Relaxed crystal structures

BaNi2Zn9 (I41/amd), relaxed in r2SCAN+rVV10:
{"group": "I4_1/amd", "origin": 2, "cell": {"a": 10.454, "c": 6.823}, "sites": [["Ba", "4a", 0, 0.75, 0.125], ["Ni", "8d", 0, 0, 0.5], ["Zn", "4b", 0, 0.25, 0.375], ["Zn", "32i", 0.1243, 0.0446, 0.1984]]}

NiRh2Zn3 (P-3m1), relaxed in r2SCAN+rVV10:
{"group": "P-3m1", "cell": {"a": 4.149, "c": 10.165}, "sites": [["Ni", "2d", "1/3", "2/3", 0.1646], ["Rh", "1a", 0, 0, 0], ["Rh", "1b", 0, 0, 0.5], ["Rh", "2d", "1/3", "2/3", 0.6715], ["Zn", "2c", 0, 0, 0.2467], ["Zn", "2d", "1/3", "2/3", 0.4135], ["Zn", "2d", "1/3", "2/3", 0.918]]}

NiZn (Pm-3m), relaxed in r2SCAN+rVV10:
{"group": "Pm-3m", "cell": {"a": 2.839}, "sites": [["Ni", "1a", 0, 0, 0], ["Zn", "1b", 0.5, 0.5, 0.5]]}

Ni2ZnB (C2/m), relaxed in r2SCAN+rVV10:
{"group": "C2/m", "cell": {"a": 9.429, "b": 2.801, "c": 5.926, "beta": 92.82}, "sites": [["Ni", "4i", 0.0393, 0, 0.3011], ["Ni", "4i", 0.23, 0, 0.6647], ["Zn", "4i", 0.3694, 0, 0.0326], ["B", "4i", 0.4054, 0, 0.4488]]}

Ti3NiZn2 (P4mm), relaxed in r2SCAN+rVV10:
{"group": "P4mm", "cell": {"a": 3.088, "c": 9.13}, "sites": [["Ti", "1a", 0, 0, 0], ["Ti", "1a", 0, 0, 0.3498], ["Ti", "1b", 0.5, 0.5, 0.5388], ["Ni", "1b", 0.5, 0.5, 0.8589], ["Zn", "1a", 0, 0, 0.7114], ["Zn", "1b", 0.5, 0.5, 0.1735]]}

Ti3NiZn2 (P4/mmm), relaxed in r2SCAN+rVV10:
{"group": "P4/mmm", "cell": {"a": 3.058, "c": 9.394}, "sites": [["Ni", "1a", 0, 0, 0], ["Zn", "2g", 0, 0, 0.3254], ["Ti", "2h", 0.5, 0.5, 0.1523], ["Ti", "1d", 0.5, 0.5, 0.5]]}

NiCu2Zn5 (I4/mmm), relaxed in r2SCAN+rVV10:
{"group": "I4/mmm", "cell": {"a": 3.742, "c": 14.101}, "sites": [["Ni", "2a", 0, 0, 0], ["Cu", "4e", 0, 0, 0.2481], ["Zn", "2b", 0, 0, 0.5], ["Zn", "8g", 0, 0.5, 0.1263]]}

NiCu2Zn5 (P4/mmm), relaxed in r2SCAN+rVV10:
{"group": "P4/mmm", "cell": {"a": 3.697, "c": 7.224}, "sites": [["Ni", "1a", 0, 0, 0], ["Zn", "1c", 0.5, 0.5, 0], ["Cu", "1b", 0, 0, 0.5], ["Cu", "1d", 0.5, 0.5, 0.5], ["Zn", "4i", 0, 0.5, 0.2523]]}

CaNi2Zn3 (P6/mmm), relaxed in r2SCAN+rVV10:
{"group": "P6/mmm", "cell": {"a": 8.833, "c": 4.043}, "sites": [["Ca", "1a", 0, 0, 0], ["Ca", "2d", "1/3", "2/3", 0.5], ["Ni", "6l", 0.1816, 0.3632, 0], ["Zn", "3f", 0.5, 0, 0], ["Zn", "6k", 0.2917, 0, 0.5]]}

CaNi2Zn3 (P6/mmm), relaxed in r2SCAN+rVV10:
{"group": "P6/mmm", "cell": {"a": 5.19, "c": 3.904}, "sites": [["Ca", "1a", 0, 0, 0], ["Ni", "2c", "1/3", "2/3", 0], ["Zn", "3g", 0.5, 0, 0.5]]}

Rh (Fm-3m), relaxed in r2SCAN+rVV10:
{"group": "Fm-3m", "cell": {"a": 3.788}, "sites": [["Rh", "4a", 0, 0, 0]]}
